Relaxed surfaces of LaSb3Se6 (P21/m)

Miller indices refer to the conventional cell with roughly a = 12.2 Å, b = 4.1 Å, c = 12.4 Å, beta = 106.7°. A slab's termination, or an adsorbate's site, needn't be the most stable one. Unless it was free, the lattice is the bulk crystal's, which may come from another functional.

A (10-1) slab (2 La, 6 Sb and 12 Se atoms), relaxed in r2SCAN+rVV10:
20
Lattice="4.0485 0 0 0 14.8161 0 0 0 26.2639" pbc="T T F"
Sb 1.012 9.278 7.932
Se 3.036 7.678 8.615
Se 1.012 2.991 9.905
Se 1.012 10.683 10.005
Sb 3.036 4.756 10.612
Se 3.036 0.032 11.333
Se 1.012 6.783 11.645
La 3.036 9.021 11.681
Sb 1.012 1.552 12.238
Se 3.036 3.954 13.062
Se 1.012 10.838 13.202
Sb 3.036 13.24 14.026
La 1.012 5.772 14.583
Se 3.036 8.01 14.619
Se 1.012 14.761 14.931
Sb 1.012 10.036 15.652
Se 3.036 4.109 16.259
Se 3.036 11.802 16.358
Se 1.012 7.115 17.649
Sb 3.036 5.514 18.332

A (10-1) slab with H added as an adsorbate (1 H, 4 La, 12 Sb and 24 Se atoms), relaxed in r2SCAN+rVV10 with the first 20 atoms held:
41
Lattice="8.097 0 0 0 14.8161 0 0 0 26.2639" pbc="T T F"
Sb 1.012 9.278 6.682
Sb 5.061 9.278 6.682
Se 3.036 7.678 7.365
Se 7.085 7.678 7.365
Se 1.012 2.991 8.655
Se 5.061 2.991 8.655
Se 1.012 10.683 8.755
Se 5.061 10.683 8.755
Sb 3.036 4.756 9.362
Sb 7.085 4.756 9.362
Se 3.036 0.032 10.083
Se 7.085 0.032 10.083
Se 1.012 6.783 10.395
Se 5.061 6.783 10.395
La 3.036 9.021 10.431
La 7.085 9.021 10.431
Sb 1.012 1.552 10.988
Sb 5.061 1.552 10.988
Se 3.036 3.954 11.812
Se 7.085 3.954 11.812
Se 1.012 10.824 12.003
Se 5.06 10.91 12.057
Sb 3.118 13.095 12.86
Sb 7.005 13.094 12.864
La 1.012 5.747 13.373
La 5.06 5.724 13.372
Se 3.066 8.039 13.353
Se 7.054 8.04 13.354
Se 5.061 14.672 13.741
Se 1.012 14.731 13.934
Sb 1.015 9.968 14.443
Sb 5.064 9.858 14.452
Se 3.025 4.108 14.99
Se 7.095 4.108 14.989
H 1.037 13.884 15.141
Se 3.031 11.73 15.167
Se 7.085 11.727 15.168
Se 1.011 7.095 16.396
Se 5.059 7.077 16.422
Sb 3.018 5.54 17.085
Sb 7.101 5.541 17.085

A (10-1) slab with H added as an adsorbate (1 H, 4 La, 12 Sb and 24 Se atoms, net moment 0.1 μB), relaxed in r2SCAN+rVV10 with the first 20 atoms held:
41
Lattice="8.097 0 0 0 14.8161 0 0 0 26.2639" pbc="T T F"
Sb 1.012 9.278 6.682
Sb 5.061 9.278 6.682
Se 3.036 7.678 7.365
Se 7.085 7.678 7.365
Se 1.012 2.991 8.655
Se 5.061 2.991 8.655
Se 1.012 10.683 8.755
Se 5.061 10.683 8.755
Sb 3.036 4.756 9.362
Sb 7.085 4.756 9.362
Se 3.036 0.032 10.083
Se 7.085 0.032 10.083
Se 1.012 6.783 10.395
Se 5.061 6.783 10.395
La 3.036 9.021 10.431
La 7.085 9.021 10.431
Sb 1.012 1.552 10.988
Sb 5.061 1.552 10.988
Se 3.036 3.954 11.812
Se 7.085 3.954 11.812
Se 1.029 10.812 12.005
Se 5.043 10.812 12.005
Sb 3.037 13.46 12.475
Sb 7.085 13.147 12.754
Se 7.084 7.991 13.344
La 1.022 5.719 13.383
La 5.05 5.717 13.383
Se 3.037 7.99 13.352
Se 1.029 14.735 13.607
Se 5.044 14.735 13.607
Sb 0.944 9.878 14.407
Sb 5.126 9.872 14.403
Se 3.036 4.079 14.999
Se 7.085 4.098 15.002
Se 7.083 11.736 15.096
Se 3.036 11.619 15.292
Se 1.018 7.073 16.42
Se 5.054 7.072 16.421
H 3.038 10.903 16.579
Sb 3.036 5.514 17.089
Sb 7.085 5.528 17.096

A (10-1) slab with H added as an adsorbate (1 H, 4 La, 12 Sb and 24 Se atoms, net moment 0.1 μB), relaxed in r2SCAN+rVV10 with the first 20 atoms held:
41
Lattice="8.097 0 0 0 14.8161 0 0 0 26.2639" pbc="T T F"
Sb 1.012 9.278 6.682
Sb 5.061 9.278 6.682
Se 3.036 7.678 7.365
Se 7.085 7.678 7.365
Se 1.012 2.991 8.655
Se 5.061 2.991 8.655
Se 1.012 10.683 8.755
Se 5.061 10.683 8.755
Sb 3.036 4.756 9.362
Sb 7.085 4.756 9.362
Se 3.036 0.032 10.083
Se 7.085 0.032 10.083
Se 1.012 6.783 10.395
Se 5.061 6.783 10.395
La 3.036 9.021 10.431
La 7.085 9.021 10.431
Sb 1.012 1.552 10.988
Sb 5.061 1.552 10.988
Se 3.036 3.954 11.812
Se 7.085 3.954 11.812
Se 1.012 10.842 11.945
Se 5.06 10.807 11.984
Sb 3.044 13.232 12.764
Sb 7.078 13.228 12.777
La 1.001 5.809 13.285
La 5.088 5.762 13.347
Se 3.062 7.99 13.349
Se 7.06 7.993 13.335
Se 1.017 14.742 13.673
Se 5.057 14.747 13.681
Sb 5.049 9.954 14.427
Sb 1.015 10.092 14.412
Se 7.179 4.041 14.918
H 1.64 3.499 15.076
Se 3.042 11.785 15.107
Se 7.078 11.787 15.109
Se 3.041 3.983 15.273
Se 0.921 7.176 16.252
Se 4.973 6.709 16.503
Sb 7.244 5.452 17.055
Sb 2.652 5.626 17.302

A (10-1) slab (4 La, 12 Sb and 24 Se atoms), relaxed in HSE06+D4 with the first 20 atoms held:
40
Lattice="8.097 0 0 0 14.8161 0 0 0 26.2639" pbc="T T F"
Sb 1.012 9.278 6.682
Sb 5.061 9.278 6.682
Se 3.036 7.678 7.365
Se 7.085 7.678 7.365
Se 1.012 2.991 8.655
Se 5.061 2.991 8.655
Se 1.012 10.683 8.755
Se 5.061 10.683 8.755
Sb 3.036 4.756 9.362
Sb 7.085 4.756 9.362
Se 3.036 0.032 10.083
Se 7.085 0.032 10.083
Se 1.012 6.783 10.395
Se 5.061 6.783 10.395
La 3.036 9.021 10.431
La 7.085 9.021 10.431
Sb 1.012 1.552 10.988
Sb 5.061 1.552 10.988
Se 3.036 3.954 11.812
Se 7.085 3.954 11.812
Se 1.012 10.823 11.908
Se 5.061 10.823 11.908
Sb 3.036 13.2 12.689
Sb 7.085 13.2 12.689
La 1.012 5.795 13.285
La 5.061 5.795 13.285
Se 3.036 8.022 13.328
Se 7.085 8.022 13.328
Se 1.012 14.694 13.588
Se 5.061 14.694 13.588
Sb 1.012 10.037 14.346
Sb 5.061 10.037 14.346
Se 3.036 4.17 14.967
Se 7.085 4.17 14.967
Se 3.036 11.785 15.013
Se 7.085 11.785 15.013
Se 1.012 7.181 16.273
Se 5.061 7.181 16.273
Sb 3.036 5.623 17
Sb 7.085 5.623 17

A (10-1) slab with H added as an adsorbate (1 H, 4 La, 12 Sb and 24 Se atoms), relaxed in HSE06+D4 with the first 20 atoms held:
41
Lattice="8.097 0 0 0 14.8161 0 0 0 26.2639" pbc="T T F"
Sb 1.012 9.278 6.682
Sb 5.061 9.278 6.682
Se 3.036 7.678 7.365
Se 7.085 7.678 7.365
Se 1.012 2.991 8.655
Se 5.061 2.991 8.655
Se 1.012 10.683 8.755
Se 5.061 10.683 8.755
Sb 3.036 4.756 9.362
Sb 7.085 4.756 9.362
Se 3.036 0.032 10.083
Se 7.085 0.032 10.083
Se 1.012 6.783 10.395
Se 5.061 6.783 10.395
La 3.036 9.021 10.431
La 7.085 9.021 10.431
Sb 1.012 1.552 10.988
Sb 5.061 1.552 10.988
Se 3.036 3.954 11.812
Se 7.085 3.954 11.812
Se 1.012 10.807 11.949
Se 5.061 10.86 12.015
Sb 3.125 13.038 12.786
Sb 6.997 13.037 12.787
La 5.061 5.733 13.345
La 1.012 5.762 13.338
Se 3.078 8.049 13.301
Se 7.044 8.049 13.301
Se 5.061 14.607 13.656
Se 1.013 14.654 13.808
Sb 5.063 9.757 14.388
Sb 1.014 9.992 14.39
Se 3.013 4.17 14.945
Se 7.108 4.17 14.945
H 1.018 13.814 15.019
Se 3.03 11.703 15.078
Se 7.091 11.702 15.078
Se 5.061 7.108 16.345
Se 1.012 7.187 16.26
Sb 2.969 5.642 17.009
Sb 7.152 5.642 17.009

A (10-1) slab with H added as an adsorbate (1 H, 4 La, 12 Sb and 24 Se atoms), relaxed in HSE06+D4 with the first 20 atoms held:
41
Lattice="8.097 0 0 0 14.8161 0 0 0 26.2639" pbc="T T F"
Sb 1.012 9.278 6.682
Sb 5.061 9.278 6.682
Se 3.036 7.678 7.365
Se 7.085 7.678 7.365
Se 1.012 2.991 8.655
Se 5.061 2.991 8.655
Se 1.012 10.683 8.755
Se 5.061 10.683 8.755
Sb 3.036 4.756 9.362
Sb 7.085 4.756 9.362
Se 3.036 0.032 10.083
Se 7.085 0.032 10.083
Se 1.012 6.783 10.395
Se 5.061 6.783 10.395
La 3.036 9.021 10.431
La 7.085 9.021 10.431
Sb 1.012 1.552 10.988
Sb 5.061 1.552 10.988
Se 3.036 3.954 11.812
Se 7.085 3.954 11.812
Se 1.025 10.795 11.989
Se 5.048 10.795 11.989
Sb 3.036 13.429 12.435
Sb 7.085 13.068 12.699
La 1.023 5.73 13.334
La 5.05 5.731 13.334
Se 3.036 8.008 13.328
Se 7.085 7.998 13.313
Se 1.022 14.681 13.549
Se 5.051 14.681 13.549
Sb 0.943 9.843 14.37
Sb 5.129 9.844 14.37
Se 3.036 4.114 14.946
Se 7.085 4.127 14.942
Se 7.085 11.716 15.026
Se 3.036 11.615 15.075
Se 1.012 7.088 16.332
Se 5.06 7.088 16.332
H 3.038 11.267 16.505
Sb 3.036 5.562 17.016
Sb 7.085 5.564 17.019

A (10-1) slab with CO added as an adsorbate (1 C, 4 La, 1 O, 12 Sb and 24 Se atoms), relaxed in r2SCAN+rVV10 with the first 20 atoms held:
42
Lattice="8.097 0 0 0 14.8161 0 0 0 26.2639" pbc="T T F"
Sb 1.012 9.278 6.682
Sb 5.061 9.278 6.682
Se 3.036 7.678 7.365
Se 7.085 7.678 7.365
Se 1.012 2.991 8.655
Se 5.061 2.991 8.655
Se 1.012 10.683 8.755
Se 5.061 10.683 8.755
Sb 3.036 4.756 9.362
Sb 7.085 4.756 9.362
Se 3.036 0.032 10.083
Se 7.085 0.032 10.083
Se 1.012 6.783 10.395
Se 5.061 6.783 10.395
La 3.036 9.021 10.431
La 7.085 9.021 10.431
Sb 1.012 1.552 10.988
Sb 5.061 1.552 10.988
Se 3.036 3.954 11.812
Se 7.085 3.954 11.812
Se 1.013 10.839 11.948
Se 5.061 10.837 11.948
Sb 3.035 13.246 12.765
Sb 7.088 13.243 12.765
La 1.012 5.77 13.335
La 5.061 5.771 13.335
Se 3.036 8.006 13.37
Se 7.085 8.008 13.371
Se 1.012 14.757 13.674
Se 5.062 14.759 13.665
Sb 1.012 10.048 14.402
Sb 5.064 10.048 14.402
Se 3.038 4.104 15.003
Se 7.084 4.104 15.008
Se 3.036 11.807 15.103
Se 7.085 11.806 15.102
Se 1.014 7.105 16.384
Se 5.06 7.106 16.385
O 2.925 0.729 16.868
C 3.876 0.163 17.083
Sb 3.037 5.51 17.077
Sb 7.085 5.514 17.079

A (10-1) slab with CO added as an adsorbate (1 C, 4 La, 1 O, 12 Sb and 24 Se atoms), relaxed in HSE06+D4 with the first 20 atoms held:
42
Lattice="8.097 0 0 0 14.8161 0 0 0 26.2639" pbc="T T F"
Sb 1.012 9.278 6.682
Sb 5.061 9.278 6.682
Se 3.036 7.678 7.365
Se 7.085 7.678 7.365
Se 1.012 2.991 8.655
Se 5.061 2.991 8.655
Se 1.012 10.683 8.755
Se 5.061 10.683 8.755
Sb 3.036 4.756 9.362
Sb 7.085 4.756 9.362
Se 3.036 0.032 10.083
Se 7.085 0.032 10.083
Se 1.012 6.783 10.395
Se 5.061 6.783 10.395
La 3.036 9.021 10.431
La 7.085 9.021 10.431
Sb 1.012 1.552 10.988
Sb 5.061 1.552 10.988
Se 3.036 3.954 11.812
Se 7.085 3.954 11.812
Se 1.012 10.823 11.908
Se 5.06 10.822 11.909
Sb 3.035 13.205 12.687
Sb 7.089 13.198 12.682
La 1.012 5.794 13.288
La 5.061 5.795 13.288
Se 3.036 8.022 13.329
Se 7.085 8.024 13.33
Se 1.01 14.695 13.59
Se 5.063 14.697 13.579
Sb 1.006 10.037 14.346
Sb 5.061 10.039 14.347
Se 3.037 4.166 14.963
Se 7.084 4.165 14.966
Se 3.035 11.782 15.013
Se 7.084 11.786 15.013
Se 1.013 7.168 16.28
Se 5.061 7.169 16.28
O 2.941 0.713 16.815
C 3.832 0.067 17.043
Sb 3.037 5.605 17.004
Sb 7.085 5.607 17.005
